Relaxed surfaces of Mn3FeCo4Sb2 (I4/mmm)

Miller indices refer to the conventional cell with roughly a = 4.1 Å, c = 17.4 Å. A slab's termination, or an adsorbate's site, needn't be the most stable one. Unless it was free, the lattice is the bulk crystal's, which may come from another functional.

A (001) slab with OH added as an adsorbate (Co32Fe8HMn24OSb16, net moment 0.5 μB), relaxed in r2SCAN with the first 40 atoms held:
82
Lattice="8.1643 0 0 0 8.1643 0 0 0 29.1278" pbc="T T F"
Sb 2.041 2.041 5.838
Sb 6.123 2.041 5.838
Sb 2.041 6.123 5.838
Sb 6.123 6.123 5.838
Mn 0 0 6.063
Mn 4.082 0 6.063
Mn 0 4.082 6.063
Mn 4.082 4.082 6.063
Co 2.041 0 7.526
Co 6.123 0 7.526
Co 0 2.041 7.526
Co 4.082 2.041 7.526
Co 2.041 4.082 7.526
Co 6.123 4.082 7.526
Co 0 6.123 7.526
Co 4.082 6.123 7.526
Fe 0 0 8.931
Fe 4.082 0 8.931
Mn 2.041 2.041 8.916
Mn 6.123 2.041 8.916
Fe 0 4.082 8.931
Fe 4.082 4.082 8.931
Mn 2.041 6.123 8.916
Mn 6.123 6.123 8.916
Co 2.041 0 10.325
Co 6.123 0 10.325
Co 0 2.041 10.325
Co 4.082 2.041 10.325
Co 2.041 4.082 10.325
Co 6.123 4.082 10.325
Co 0 6.123 10.325
Co 4.082 6.123 10.325
Mn 0 0 11.856
Mn 4.082 0 11.856
Sb 2.041 2.041 11.939
Sb 6.123 2.041 11.939
Mn 0 4.082 11.856
Mn 4.082 4.082 11.856
Sb 2.041 6.123 11.939
Sb 6.123 6.123 11.939
Sb 0.01 4.076 14.691
Sb 4.09 4.076 14.69
Sb 0.01 8.16 14.689
Sb 4.09 8.16 14.687
Mn 2.05 2.035 14.776
Mn 6.132 2.036 14.772
Mn 2.05 6.118 14.772
Mn 6.132 6.118 14.77
Co 0.012 2.035 16.303
Co 4.089 2.036 16.302
Co 2.05 4.074 16.304
Co 6.132 4.074 16.3
Co 0.012 6.118 16.3
Co 4.088 6.118 16.299
Co 2.05 8.16 16.302
Co 6.132 8.162 16.299
Mn 0.015 0.001 17.71
Mn 4.085 0.001 17.709
Fe 2.051 2.034 17.726
Fe 6.133 2.035 17.699
Mn 0.016 4.07 17.709
Mn 4.084 4.071 17.71
Fe 2.051 6.117 17.699
Fe 6.132 6.119 17.683
Co 0.014 2.034 19.111
Co 4.09 2.035 19.11
Co 2.051 4.071 19.113
Co 6.132 4.081 19.076
Co 0.006 6.119 19.077
Co 4.094 6.119 19.079
Co 2.051 8.159 19.11
Co 6.131 8.156 19.08
Mn 6.133 6.117 20.541
Mn 6.134 2.037 20.558
Mn 2.049 6.116 20.559
Mn 2.056 2.025 20.75
Sb 4.111 4.096 20.766
Sb 8.153 4.097 20.759
Sb 4.111 8.139 20.772
Sb 8.154 8.14 20.769
O 1.98 2.158 22.612
H 2.391 1.502 23.18

A (001) slab with H2O added as an adsorbate (Co32Fe8H2Mn24OSb16), relaxed in r2SCAN with the first 40 atoms held:
83
Lattice="8.1643 0 0 0 8.1643 0 0 0 29.1278" pbc="T T F"
Sb 2.041 2.041 5.838
Sb 6.123 2.041 5.838
Sb 2.041 6.123 5.838
Sb 6.123 6.123 5.838
Mn 0 0 6.063
Mn 4.082 0 6.063
Mn 0 4.082 6.063
Mn 4.082 4.082 6.063
Co 2.041 0 7.526
Co 6.123 0 7.526
Co 0 2.041 7.526
Co 4.082 2.041 7.526
Co 2.041 4.082 7.526
Co 6.123 4.082 7.526
Co 0 6.123 7.526
Co 4.082 6.123 7.526
Fe 0 0 8.931
Fe 4.082 0 8.931
Mn 2.041 2.041 8.916
Mn 6.123 2.041 8.916
Fe 0 4.082 8.931
Fe 4.082 4.082 8.931
Mn 2.041 6.123 8.916
Mn 6.123 6.123 8.916
Co 2.041 0 10.325
Co 6.123 0 10.325
Co 0 2.041 10.325
Co 4.082 2.041 10.325
Co 2.041 4.082 10.325
Co 6.123 4.082 10.325
Co 0 6.123 10.325
Co 4.082 6.123 10.325
Mn 0 0 11.856
Mn 4.082 0 11.856
Sb 2.041 2.041 11.939
Sb 6.123 2.041 11.939
Mn 0 4.082 11.856
Mn 4.082 4.082 11.856
Sb 2.041 6.123 11.939
Sb 6.123 6.123 11.939
Sb 4.079 0.017 14.686
Sb 8.163 0.017 14.686
Sb 4.079 4.101 14.679
Sb 8.163 4.101 14.68
Mn 2.039 2.06 14.773
Mn 6.121 2.059 14.771
Mn 2.039 6.142 14.775
Mn 6.121 6.141 14.773
Co 2.039 0.018 16.306
Co 6.121 0.017 16.302
Co 4.078 2.061 16.302
Co 8.163 2.06 16.301
Co 2.039 4.102 16.304
Co 6.121 4.102 16.301
Co 4.079 6.142 16.305
Co 8.163 6.142 16.305
Mn 0.001 0.016 17.711
Mn 4.076 0.016 17.711
Fe 2.039 2.063 17.701
Fe 6.121 2.061 17.689
Mn 0.001 4.105 17.712
Mn 4.076 4.105 17.712
Fe 2.039 6.141 17.715
Fe 6.121 6.14 17.7
Co 2.039 0.017 19.112
Co 6.121 0.02 19.09
Co 4.082 2.061 19.092
Co 8.16 2.061 19.092
Co 2.039 4.108 19.118
Co 6.121 4.099 19.094
Co 0.002 6.141 19.114
Co 4.075 6.141 19.114
Mn 2.039 2.06 20.563
Mn 6.121 2.057 20.555
Mn 6.121 6.144 20.564
Mn 2.039 6.157 20.653
Sb 4.097 0.036 20.782
Sb 8.144 0.036 20.782
Sb 4.102 4.08 20.791
Sb 8.14 4.081 20.791
O 2.043 6.019 22.897
H 1.265 5.492 23.13
H 2.803 5.462 23.122
